Relaxed structures from a DFT study of O3 adsorbed on hydroxylated monoclinic ZrO2(-111), with 4.5 bridging OH per nm²

They can include metastable forms and reference structures, such as a clean host or a free molecule. Learned potentials proposed many of the starting structures, and made any amorphous part.

A slab (H12O81Zr36), relaxed in r2SCAN+rVV10 with the first 45 atoms held:
129
Lattice="11.9703 0 0 -4.9808 11.1149 0 0 0 27" pbc="T T F"
H 0.136 2.003 5.001
H 6.455 5.707 5.001
H 0.808 9.414 5
H 7.439 2.711 5.131
H 1.79 6.416 5.131
H -3.862 10.115 5.135
O -0.314 2.757 5.399
O 6.005 6.461 5.4
O 0.357 10.167 5.4
O 7.946 3.331 5.665
O 2.297 7.037 5.664
O -3.355 10.739 5.665
O 10.665 0.424 6.316
O 5.014 4.129 6.315
O -0.636 7.834 6.316
O 4.149 0.677 6.63
O 8.146 0.699 6.563
Zr 9.684 2.355 6.648
O -1.501 4.382 6.631
O 2.496 4.404 6.561
Zr 4.033 6.059 6.648
O -3.155 8.109 6.562
O 4.819 8.087 6.63
Zr -1.617 9.764 6.647
Zr 3.741 2.632 7.046
Zr -1.91 6.337 7.046
Zr 4.411 10.042 7.046
Zr 6.226 0.108 7.101
Zr 0.575 3.813 7.1
Zr 6.894 7.518 7.101
O 1.75 2.014 7.175
O 8.07 5.719 7.178
O 2.42 9.424 7.178
Zr 0.501 0.4 7.405
Zr 6.821 4.106 7.405
Zr 1.17 7.811 7.405
O 5.89 2.14 7.743
O 0.24 5.845 7.743
O 6.559 9.55 7.743
O -0.659 2.231 8.026
O 5.661 5.936 8.027
O 0.011 9.641 8.027
O 8.57 3.07 8.241
O 2.919 6.775 8.241
O -2.731 10.48 8.24
O 3.799 3.008 8.989
O -1.852 6.722 8.985
O 4.465 10.425 8.993
O 6.693 0.199 9.327
O 1.036 3.898 9.313
O 7.349 7.609 9.318
O 0.241 0.317 9.545
O 6.562 4.016 9.546
O 0.911 7.726 9.546
Zr 5.568 2.028 9.846
Zr -0.089 5.735 9.842
Zr 6.22 9.447 9.859
O 4.248 0.465 10.01
O -1.405 4.17 10.005
O 4.912 7.871 10.015
Zr -0.282 2.338 10.164
Zr 6.035 6.045 10.163
Zr 0.389 9.754 10.169
Zr 8.621 3.559 10.261
Zr 2.967 7.258 10.261
Zr -2.681 10.967 10.26
O 9.744 1.73 10.421
O 4.089 5.426 10.415
O -1.557 9.138 10.419
Zr 8.441 0.154 10.608
Zr 2.773 3.86 10.583
Zr -2.88 7.574 10.576
O 1.777 1.874 10.884
O 8.093 5.586 10.874
O 2.444 9.282 10.891
O 7.309 1.997 11.13
O 1.647 5.692 11.108
O -3.997 9.409 11.105
O 4.545 2.881 11.442
O -1.115 6.585 11.437
O 5.206 10.281 11.466
O -0.21 2.858 12.186
O 6.091 6.525 12.192
O 0.438 10.247 12.197
O 8.993 3.697 12.392
O 3.334 7.343 12.391
O -2.308 11.076 12.395
O 8.097 0.043 12.714
O 2.445 3.75 12.691
O -3.208 7.465 12.679
Zr 1.522 1.776 13.026
Zr 7.845 5.496 13.017
Zr 2.184 9.184 13.021
O 0.257 0.175 13.238
Zr 7.766 2.096 13.329
O 6.599 3.881 13.285
Zr 2.116 5.783 13.321
O 0.932 7.586 13.258
Zr -3.548 9.5 13.32
Zr 4.603 3.25 13.379
Zr -1.058 6.984 13.371
Zr 5.255 10.66 13.449
O 9.884 1.583 13.658
Zr -1.33 3.598 13.769
O 4.192 5.209 13.791
Zr 4.968 7.219 13.783
O -1.468 8.935 13.795
O 6.512 8.882 13.844
Zr -0.685 10.951 13.79
O 5.843 1.492 13.859
O 0.182 5.204 13.852
O 3.322 1.762 14.12
O -2.333 5.497 14.126
O 3.985 9.105 14.1
O 0.378 2.57 14.758
O 6.715 6.269 14.765
O 1.052 9.972 14.762
O 8.724 3.137 15.03
O 2.979 6.806 15.036
O -2.677 10.549 15.026
H 0.895 3.152 15.324
H 7.22 6.908 15.279
H 1.572 10.589 15.29
H 1.835 0.167 15.44
H 8.295 3.896 15.442
H 2.521 7.559 15.427
O 8.634 0.275 15.47
O 5.744 11.049 15.797
O 9.595 0.303 16.31

A slab (H12O81Zr36), relaxed in r2SCAN+rVV10 with the first 45 atoms held:
129
Lattice="11.9703 0 0 -4.9808 11.1149 0 0 0 27" pbc="T T F"
H 0.136 2.003 5.001
H 6.455 5.707 5.001
H 0.808 9.414 5
H 7.439 2.711 5.131
H 1.79 6.416 5.131
H -3.862 10.115 5.135
O -0.314 2.757 5.399
O 6.005 6.461 5.4
O 0.357 10.167 5.4
O 7.946 3.331 5.665
O 2.297 7.037 5.664
O -3.355 10.739 5.665
O 10.665 0.424 6.316
O 5.014 4.129 6.315
O -0.636 7.834 6.316
O 4.149 0.677 6.63
O 8.146 0.699 6.563
Zr 9.684 2.355 6.648
O -1.501 4.382 6.631
O 2.496 4.404 6.561
Zr 4.033 6.059 6.648
O -3.155 8.109 6.562
O 4.819 8.087 6.63
Zr -1.617 9.764 6.647
Zr 3.741 2.632 7.046
Zr -1.91 6.337 7.046
Zr 4.411 10.042 7.046
Zr 6.226 0.108 7.101
Zr 0.575 3.813 7.1
Zr 6.894 7.518 7.101
O 1.75 2.014 7.175
O 8.07 5.719 7.178
O 2.42 9.424 7.178
Zr 0.501 0.4 7.405
Zr 6.821 4.106 7.405
Zr 1.17 7.811 7.405
O 5.89 2.14 7.743
O 0.24 5.845 7.743
O 6.559 9.55 7.743
O -0.659 2.231 8.026
O 5.661 5.936 8.027
O 0.011 9.641 8.027
O 8.57 3.07 8.241
O 2.919 6.775 8.241
O -2.731 10.48 8.24
O 3.795 3.015 8.993
O -1.852 6.713 8.989
O 4.468 10.427 8.985
O 6.68 0.199 9.318
O 1.042 3.904 9.326
O 7.356 7.603 9.313
O 0.242 0.316 9.546
O 6.561 4.022 9.545
O 0.911 7.721 9.546
Zr -0.082 5.733 9.845
Zr 6.23 9.44 9.843
Zr 5.551 2.037 9.858
O 4.242 0.461 10.014
O -1.402 4.17 10.01
O 4.915 7.875 10.005
Zr -0.281 2.344 10.169
Zr 6.038 6.043 10.165
Zr 0.385 9.75 10.163
Zr 8.62 3.558 10.261
Zr 2.97 7.264 10.261
Zr -2.683 10.963 10.261
O 9.744 1.728 10.419
O 4.094 5.435 10.422
O -1.561 9.131 10.414
Zr 8.421 0.164 10.576
Zr 2.79 3.859 10.608
Zr -2.877 7.565 10.583
O 1.774 1.872 10.891
O 8.097 5.579 10.885
O 2.443 9.291 10.873
O 7.304 1.999 11.105
O 1.659 5.702 11.129
O -4.004 9.397 11.108
O -1.105 6.586 11.441
O 5.204 10.29 11.438
O 4.537 2.871 11.466
O -0.232 2.837 12.196
O 6.11 6.563 12.186
O 0.441 10.23 12.192
O 8.994 3.666 12.395
O 3.343 7.401 12.392
O -2.317 11.047 12.39
O 8.093 0.055 12.679
O 2.447 3.748 12.715
O -3.205 7.455 12.691
Zr 1.515 1.774 13.021
Zr 7.842 5.481 13.026
Zr 2.195 9.201 13.017
O 6.577 3.88 13.238
O 0.263 0.175 13.258
Zr 7.753 2.09 13.32
Zr 2.116 5.801 13.329
O 0.948 7.586 13.285
Zr -3.535 9.488 13.321
Zr 4.585 3.25 13.449
Zr -1.047 6.955 13.379
Zr 5.261 10.689 13.372
O 4.234 5.288 13.658
O 5.843 1.472 13.843
O 9.833 1.525 13.794
Zr -1.354 3.541 13.79
Zr 4.989 7.303 13.769
O -1.458 8.914 13.791
Zr -0.682 10.923 13.783
O 0.193 5.197 13.858
O 6.502 8.909 13.853
O 3.316 1.694 14.099
O -2.329 5.467 14.12
O 3.986 9.202 14.126
O 0.383 2.562 14.761
O 6.698 6.275 14.758
O 1.064 9.973 14.765
O 8.627 3.139 15.026
O 3.074 6.841 15.03
O -2.671 10.512 15.036
H 0.904 3.178 15.289
H 7.215 6.858 15.323
H 1.569 10.611 15.281
H 1.852 0.15 15.427
H 8.159 3.873 15.441
H 2.645 7.599 15.442
O 2.989 3.976 15.471
O 5.079 3.637 15.797
O 3.95 4.004 16.311

A slab (H12O81Zr36), relaxed in r2SCAN+rVV10 with the first 45 atoms held:
129
Lattice="11.9703 0 0 -4.9808 11.1149 0 0 0 27" pbc="T T F"
H 0.136 2.003 5.001
H 6.455 5.707 5.001
H 0.808 9.414 5
H 7.439 2.711 5.131
H 1.79 6.416 5.131
H -3.862 10.115 5.135
O -0.314 2.757 5.399
O 6.005 6.461 5.4
O 0.357 10.167 5.4
O 7.946 3.331 5.665
O 2.297 7.037 5.664
O -3.355 10.739 5.665
O 10.665 0.424 6.316
O 5.014 4.129 6.315
O -0.636 7.834 6.316
O 4.149 0.677 6.63
O 8.146 0.699 6.563
Zr 9.684 2.355 6.648
O -1.501 4.382 6.631
O 2.496 4.404 6.561
Zr 4.033 6.059 6.648
O -3.155 8.109 6.562
O 4.819 8.087 6.63
Zr -1.617 9.764 6.647
Zr 3.741 2.632 7.046
Zr -1.91 6.337 7.046
Zr 4.411 10.042 7.046
Zr 6.226 0.108 7.101
Zr 0.575 3.813 7.1
Zr 6.894 7.518 7.101
O 1.75 2.014 7.175
O 8.07 5.719 7.178
O 2.42 9.424 7.178
Zr 0.501 0.4 7.405
Zr 6.821 4.106 7.405
Zr 1.17 7.811 7.405
O 5.89 2.14 7.743
O 0.24 5.845 7.743
O 6.559 9.55 7.743
O -0.659 2.231 8.026
O 5.661 5.936 8.027
O 0.011 9.641 8.027
O 8.57 3.07 8.241
O 2.919 6.775 8.241
O -2.731 10.48 8.24
O 3.797 3.018 8.983
O -1.855 6.717 8.996
O 4.468 10.416 8.99
O 6.687 0.191 9.312
O 1.028 3.905 9.317
O 7.363 7.609 9.33
O 0.242 0.31 9.546
O 6.561 4.019 9.546
O 0.91 7.727 9.545
Zr 5.562 2.029 9.841
Zr 6.237 9.438 9.847
Zr -0.1 5.742 9.859
O 4.245 0.466 10.002
O -1.408 4.166 10.022
O 4.918 7.876 10.014
Zr -0.285 2.339 10.163
Zr 6.04 6.048 10.168
Zr 0.388 9.747 10.161
Zr 8.616 3.548 10.263
Zr 2.969 7.264 10.262
Zr -2.679 10.97 10.26
O 9.74 1.718 10.41
O 4.091 5.436 10.417
O -1.558 9.14 10.42
Zr 8.424 0.153 10.585
Zr 2.77 3.872 10.574
Zr -2.859 7.563 10.613
O 1.772 1.882 10.872
O 8.097 5.573 10.891
O 2.445 9.284 10.889
O 7.296 1.983 11.107
O 1.651 5.707 11.11
O -3.99 9.407 11.134
O 4.533 2.886 11.43
O 5.218 10.294 11.444
O -1.105 6.583 11.473
O -0.231 2.813 12.193
O 6.088 6.532 12.193
O 0.462 10.27 12.178
O 8.975 3.624 12.392
O 3.331 7.373 12.399
O -2.307 11.112 12.392
O 8.094 0.04 12.694
O 2.439 3.761 12.674
O -3.207 7.445 12.715
Zr 1.523 1.794 13.018
Zr 7.833 5.47 13.019
Zr 2.192 9.198 13.035
O 0.283 0.172 13.298
Zr 7.763 2.069 13.334
O 6.582 3.874 13.284
Zr 2.112 5.796 13.323
O 0.938 7.583 13.295
Zr -3.534 9.506 13.328
Zr 4.587 3.277 13.364
Zr 5.275 10.655 13.384
Zr -1.061 6.931 13.458
O -1.411 8.988 13.628
O 5.815 1.483 13.791
O 9.845 1.497 13.787
Zr -1.356 3.501 13.785
O 0.195 5.172 13.843
O 4.184 5.228 13.776
Zr 4.973 7.244 13.79
Zr -0.655 11.03 13.761
O 6.52 8.898 13.859
O 3.307 1.808 14.135
O -2.334 5.382 14.094
O 4.001 9.16 14.111
O 0.391 2.562 14.767
O 6.711 6.271 14.76
O 1.002 9.979 14.76
O 8.639 3.092 15.038
O 3.031 6.832 15.041
O -2.544 10.539 15.026
H 0.896 3.196 15.286
H 7.235 6.901 15.268
H 0.674 9.219 15.258
H 8.184 3.843 15.435
O -2.588 7.707 15.357
H 2.022 0.183 15.451
H 2.614 7.582 15.478
O -0.515 7.443 15.802
O -1.68 7.836 16.25

A slab (H12O81Zr36), relaxed in r2SCAN+rVV10 with the first 45 atoms held:
129
Lattice="11.9703 0 0 -4.9808 11.1149 0 0 0 27" pbc="T T F"
H 0.136 2.003 5.001
H 6.455 5.707 5.001
H 0.808 9.414 5
H 7.439 2.711 5.131
H 1.79 6.416 5.131
H -3.862 10.115 5.135
O -0.314 2.757 5.399
O 6.005 6.461 5.4
O 0.357 10.167 5.4
O 7.946 3.331 5.665
O 2.297 7.037 5.664
O -3.355 10.739 5.665
O 10.665 0.424 6.316
O 5.014 4.129 6.315
O -0.636 7.834 6.316
O 4.149 0.677 6.63
O 8.146 0.699 6.563
Zr 9.684 2.355 6.648
O -1.501 4.382 6.631
O 2.496 4.404 6.561
Zr 4.033 6.059 6.648
O -3.155 8.109 6.562
O 4.819 8.087 6.63
Zr -1.617 9.764 6.647
Zr 3.741 2.632 7.046
Zr -1.91 6.337 7.046
Zr 4.411 10.042 7.046
Zr 6.226 0.108 7.101
Zr 0.575 3.813 7.1
Zr 6.894 7.518 7.101
O 1.75 2.014 7.175
O 8.07 5.719 7.178
O 2.42 9.424 7.178
Zr 0.501 0.4 7.405
Zr 6.821 4.106 7.405
Zr 1.17 7.811 7.405
O 5.89 2.14 7.743
O 0.24 5.845 7.743
O 6.559 9.55 7.743
O -0.659 2.231 8.026
O 5.661 5.936 8.027
O 0.011 9.641 8.027
O 8.57 3.07 8.241
O 2.919 6.775 8.241
O -2.731 10.48 8.24
O 3.797 3.003 8.991
O -1.854 6.719 8.985
O 4.464 10.422 8.995
O 6.693 0.2 9.331
O 1.036 3.895 9.312
O 7.349 7.609 9.316
O 0.241 0.316 9.545
O 6.563 4.015 9.545
O 0.91 7.723 9.546
Zr 5.568 2.027 9.846
Zr -0.089 5.734 9.843
Zr 6.22 9.445 9.858
O 4.249 0.466 10.021
O -1.405 4.171 10.01
O 4.912 7.872 10.023
Zr -0.281 2.335 10.159
Zr 6.036 6.044 10.162
Zr 0.389 9.751 10.168
Zr 8.62 3.561 10.262
Zr 2.965 7.251 10.262
Zr -2.682 10.965 10.264
O 9.74 1.733 10.418
O 4.089 5.424 10.409
O -1.559 9.138 10.413
Zr 8.44 0.155 10.612
Zr 2.773 3.859 10.586
Zr -2.88 7.575 10.577
O 1.778 1.87 10.889
O 8.092 5.585 10.877
O 2.446 9.275 10.891
O 7.307 2.002 11.141
O 1.647 5.686 11.109
O -3.999 9.408 11.111
O 4.561 2.897 11.442
O -1.114 6.593 11.433
O 5.213 10.295 11.464
O -0.206 2.851 12.176
O 6.093 6.515 12.187
O 0.434 10.227 12.193
O 8.972 3.701 12.4
O 3.326 7.325 12.394
O -2.329 11.068 12.402
O 8.089 0.034 12.71
O 2.447 3.739 12.692
O -3.213 7.459 12.677
Zr 1.52 1.778 13.035
Zr 7.843 5.51 13.027
Zr 2.176 9.174 13.021
O 0.268 0.165 13.316
Zr 7.773 2.094 13.335
Zr 2.12 5.768 13.342
O 0.937 7.571 13.294
Zr -3.546 9.489 13.337
Zr 4.604 3.232 13.384
O 6.613 3.875 13.394
Zr -1.06 6.977 13.37
Zr 5.25 10.633 13.448
O 9.889 1.576 13.611
O 5.848 1.476 13.849
Zr -1.317 3.615 13.759
O 0.174 5.181 13.794
O 4.198 5.188 13.809
Zr 4.967 7.227 13.774
O -1.466 8.927 13.771
O 6.488 8.861 13.778
Zr -0.682 10.94 13.791
O 3.329 1.745 14.112
O -2.334 5.499 14.126
O 3.971 9.101 14.101
O 0.334 2.565 14.76
O 6.672 6.276 14.774
O 1.052 9.97 14.762
O 8.815 3.115 15.049
O 3.003 6.799 15.043
O -2.615 10.529 15.043
H 0.004 1.805 15.257
H 6.371 5.505 15.266
H 1.577 10.598 15.273
O 8.685 0.307 15.359
H 2.548 7.553 15.435
H 1.949 0.162 15.484
H 8.452 3.894 15.483
O 10.76 0.035 15.791
O 9.599 0.433 16.244

A slab (H12O81Zr36), relaxed in r2SCAN+rVV10 with the first 45 atoms held:
129
Lattice="11.9703 0 0 -4.9808 11.1149 0 0 0 27" pbc="T T F"
H 0.136 2.003 5.001
H 6.455 5.707 5.001
H 0.808 9.414 5
H 7.439 2.711 5.131
H 1.79 6.416 5.131
H -3.862 10.115 5.135
O -0.314 2.757 5.399
O 6.005 6.461 5.4
O 0.357 10.167 5.4
O 7.946 3.331 5.665
O 2.297 7.037 5.664
O -3.355 10.739 5.665
O 10.665 0.424 6.316
O 5.014 4.129 6.315
O -0.636 7.834 6.316
O 4.149 0.677 6.63
O 8.146 0.699 6.563
Zr 9.684 2.355 6.648
O -1.501 4.382 6.631
O 2.496 4.404 6.561
Zr 4.033 6.059 6.648
O -3.155 8.109 6.562
O 4.819 8.087 6.63
Zr -1.617 9.764 6.647
Zr 3.741 2.632 7.046
Zr -1.91 6.337 7.046
Zr 4.411 10.042 7.046
Zr 6.226 0.108 7.101
Zr 0.575 3.813 7.1
Zr 6.894 7.518 7.101
O 1.75 2.014 7.175
O 8.07 5.719 7.178
O 2.42 9.424 7.178
Zr 0.501 0.4 7.405
Zr 6.821 4.106 7.405
Zr 1.17 7.811 7.405
O 5.89 2.14 7.743
O 0.24 5.845 7.743
O 6.559 9.55 7.743
O -0.659 2.231 8.026
O 5.661 5.936 8.027
O 0.011 9.641 8.027
O 8.57 3.07 8.241
O 2.919 6.775 8.241
O -2.731 10.48 8.24
O 3.796 3.018 8.982
O -1.855 6.715 8.997
O 4.467 10.412 8.991
O 6.685 0.187 9.311
O 1.026 3.907 9.317
O 7.364 7.612 9.333
O 0.242 0.309 9.546
O 6.56 4.019 9.545
O 0.91 7.728 9.544
Zr 5.561 2.029 9.84
Zr 6.239 9.438 9.848
Zr -0.103 5.743 9.862
O 4.246 0.465 10.006
O -1.408 4.164 10.025
O 4.918 7.877 10.014
Zr -0.286 2.338 10.161
Zr 6.041 6.048 10.168
Zr 0.386 9.744 10.156
Zr 8.615 3.546 10.262
Zr 2.969 7.265 10.262
Zr -2.68 10.971 10.264
O 9.739 1.714 10.407
O 4.092 5.437 10.417
O -1.56 9.142 10.417
Zr 8.422 0.151 10.584
Zr 2.768 3.874 10.57
Zr -2.856 7.564 10.617
O 1.771 1.885 10.869
O 8.098 5.569 10.888
O 2.437 9.284 10.895
O 7.293 1.978 11.103
O 1.652 5.71 11.109
O -3.99 9.414 11.143
O 4.532 2.887 11.428
O 5.219 10.296 11.446
O -1.103 6.581 11.479
O -0.232 2.802 12.195
O 6.087 6.532 12.19
O 0.444 10.254 12.186
O 2.672 0.011 12.395
O 8.972 3.608 12.385
O 3.336 7.375 12.4
O 8.087 0.037 12.693
O 2.44 3.766 12.67
O -3.21 7.444 12.704
Zr 1.524 1.798 13.017
Zr 7.839 5.469 13.015
Zr 2.189 9.191 13.043
O 0.289 0.167 13.324
Zr 7.768 2.07 13.329
O 6.586 3.876 13.279
Zr 2.12 5.799 13.324
O 0.945 7.575 13.304
Zr -3.543 9.504 13.341
Zr 4.59 3.292 13.358
Zr 5.272 10.652 13.385
Zr -1.048 6.891 13.478
O -1.363 9.004 13.538
O 5.813 1.495 13.786
O 9.843 1.491 13.788
Zr -1.357 3.487 13.788
O 0.2 5.168 13.847
O 4.19 5.234 13.775
Zr 4.979 7.245 13.79
O 6.517 8.896 13.849
Zr -0.638 11.074 13.763
O 3.308 1.831 14.141
O -2.329 5.356 14.079
O 4.001 9.161 14.114
O 0.394 2.561 14.768
O 6.725 6.277 14.752
O 0.999 9.993 14.761
O 8.637 3.084 15.038
O 3.038 6.832 15.043
O -2.467 10.54 15.006
O -2.574 7.817 15.121
H 7.273 6.906 15.237
H 0.896 3.197 15.288
H 0.67 9.247 15.282
H 8.185 3.839 15.432
H 2.123 0.183 15.454
H 2.617 7.577 15.486
O -0.556 7.534 15.827
O -1.739 8.004 16.144
